Relaxed structures: Al0.875Ga0.125P/In0.1875Al0.8125P on AlP0.9375Sb0.0625(001)

Each layer is strained to the substrate's lattice, and an alloy is one quasirandom cell.

Bulk Al0.875Ga0.125P, strained in its (001) plane (Al0.875Ga0.125P), relaxed in r2SCAN+rVV10:
{"group": "C2", "cell": {"a": 11.014, "b": 11.014, "c": 10.828, "beta": 90.0}, "sites": [["Al", "4c", 0.1249, 0.3751, 0.6248], ["Al", "4c", 0.1249, 0.6251, 0.8749], ["Al", "4c", 0.1249, 0.8749, 0.1251], ["Al", "4c", 0.1251, 0.3751, 0.1251], ["Al", "4c", 0.1251, 0.1249, 0.8749], ["Al", "4c", 0.1251, 0.1251, 0.3751], ["Al", "4c", 0.1252, 0.8749, 0.6251], ["Ga", "4c", 0.1249, 0.625, 0.3751], ["P", "2a", 0, 0.2501, 0], ["P", "2a", 0, 0.75, 0], ["P", "2b", 0, 0.25, 0.5], ["P", "2b", 0, 0.7501, 0.5], ["P", "4c", 0, 0.5, 0.7501], ["P", "4c", 0.0001, 0.9999, 0.2501], ["P", "4c", 0.2499, 0.5, 0.9999], ["P", "4c", 0.25, 0.25, 0.25], ["P", "4c", 0.25, 0, 0.4999], ["P", "4c", 0.25, 0.7501, 0.2501]]}

Bulk In0.1875Al0.8125P, strained in its (001) plane (In0.1875Al0.8125P), relaxed in r2SCAN+rVV10:
{"group": "Pmm2", "cell": {"a": 7.788, "b": 7.788, "c": 11.14}, "sites": [["Al", "1b", 0, 0.5, 0.0617], ["Al", "1c", 0.5, 0, 0.0629], ["Al", "1c", 0.5, 0, 0.5632], ["Al", "1d", 0.5, 0.5, 0.0627], ["Al", "1d", 0.5, 0.5, 0.5626], ["Al", "4i", 0.2556, 0.2517, 0.8148], ["Al", "4i", 0.2562, 0.2523, 0.3102], ["In", "1a", 0, 0, 0.0626], ["In", "1a", 0, 0, 0.5627], ["In", "1b", 0, 0.5, 0.5627], ["P", "2e", 0.2623, 0, 0.6953], ["P", "2e", 0.2641, 0, 0.1931], ["P", "2f", 0.2515, 0.5, 0.1851], ["P", "2f", 0.2638, 0.5, 0.6933], ["P", "2g", 0, 0.2501, 0.4214], ["P", "2g", 0, 0.2623, 0.9299], ["P", "2h", 0.5, 0.2499, 0.9416], ["P", "2h", 0.5, 0.2514, 0.4396]]}

A superlattice of the two layers (41 Al, 3 Ga, 4 In and 48 P atoms), relaxed in r2SCAN:
96
Lattice="7.7881 0 0 0 7.7881 0 0 0 32.9511" pbc="T T T"
Al 0 0 0.624
Al 3.894 0 0.623
Al 0 3.894 0.632
Ga 3.894 3.894 0.658
P 1.946 0.001 1.983
P 5.842 0 1.982
P 1.938 3.894 2
P 5.85 3.894 2
Al 1.945 1.944 3.349
Al 5.843 1.944 3.347
Al 1.945 5.844 3.347
Al 5.843 5.844 3.346
P 3.895 1.946 4.703
P 7.787 1.946 4.707
P 0 5.842 4.704
P 3.894 5.842 4.701
Al 0 3.896 6.062
Al 3.894 3.896 6.06
Al 0 7.787 6.062
Al 3.894 7.787 6.06
P 1.948 0 7.415
P 5.841 0.001 7.413
P 1.947 3.894 7.417
P 5.841 3.893 7.416
Al 1.946 1.945 8.772
Al 5.843 1.945 8.774
Al 1.945 5.842 8.77
Ga 5.842 5.843 8.773
P 0 1.944 10.131
P 3.894 1.937 10.121
P 0.001 5.844 10.133
P 3.893 5.852 10.122
Al 3.896 0 11.496
Al 7.787 0 11.495
Ga 3.896 3.895 11.456
Al 7.787 3.894 11.481
P 1.963 3.895 12.819
P 5.826 3.894 12.821
P 5.842 0 12.858
P 1.946 7.787 12.856
Al 1.962 1.964 14.192
Al 5.826 1.965 14.194
Al 1.962 5.823 14.194
Al 5.826 5.823 14.194
P 0 2.05 15.509
P 0 5.738 15.51
P 3.894 1.948 15.572
P 3.894 5.84 15.573
Al 3.894 0 16.935
Al 3.894 3.894 16.935
In 0 0 16.977
Al 0 3.894 16.973
P 1.971 3.894 18.323
P 5.817 3.894 18.323
P 2.07 0 18.409
P 5.718 0 18.408
Al 2.002 1.964 19.717
Al 5.786 1.964 19.716
Al 2.002 5.824 19.716
Al 5.786 5.824 19.716
P 0 1.948 20.951
P 0 5.84 20.951
P 3.894 1.958 21.165
P 3.894 5.83 21.165
In 0 0 22.53
Al 3.894 0 22.54
In 0 3.894 22.533
Al 3.894 3.894 22.535
P 2.045 0 24.012
P 5.743 0 24.012
P 2.057 3.894 23.992
P 5.731 3.894 23.992
Al 1.996 1.96 25.347
Al 5.792 1.96 25.347
Al 1.996 5.828 25.347
Al 5.792 5.828 25.347
P 0 2.041 26.617
P 0 5.747 26.617
P 3.894 1.945 26.774
P 3.894 5.843 26.774
In 0 0 28.095
Al 3.894 0 28.136
Al 0 3.894 28.079
Al 3.894 3.894 28.13
P 1.935 3.894 29.474
P 5.853 3.894 29.474
P 2.036 0 29.574
P 5.752 0 29.574
Al 1.954 1.97 30.874
Al 5.834 1.97 30.874
Al 1.954 5.818 30.874
Al 5.834 5.818 30.874
P 0 1.951 32.219
P 3.894 1.968 32.239
P 0 5.837 32.219
P 3.894 5.821 32.24
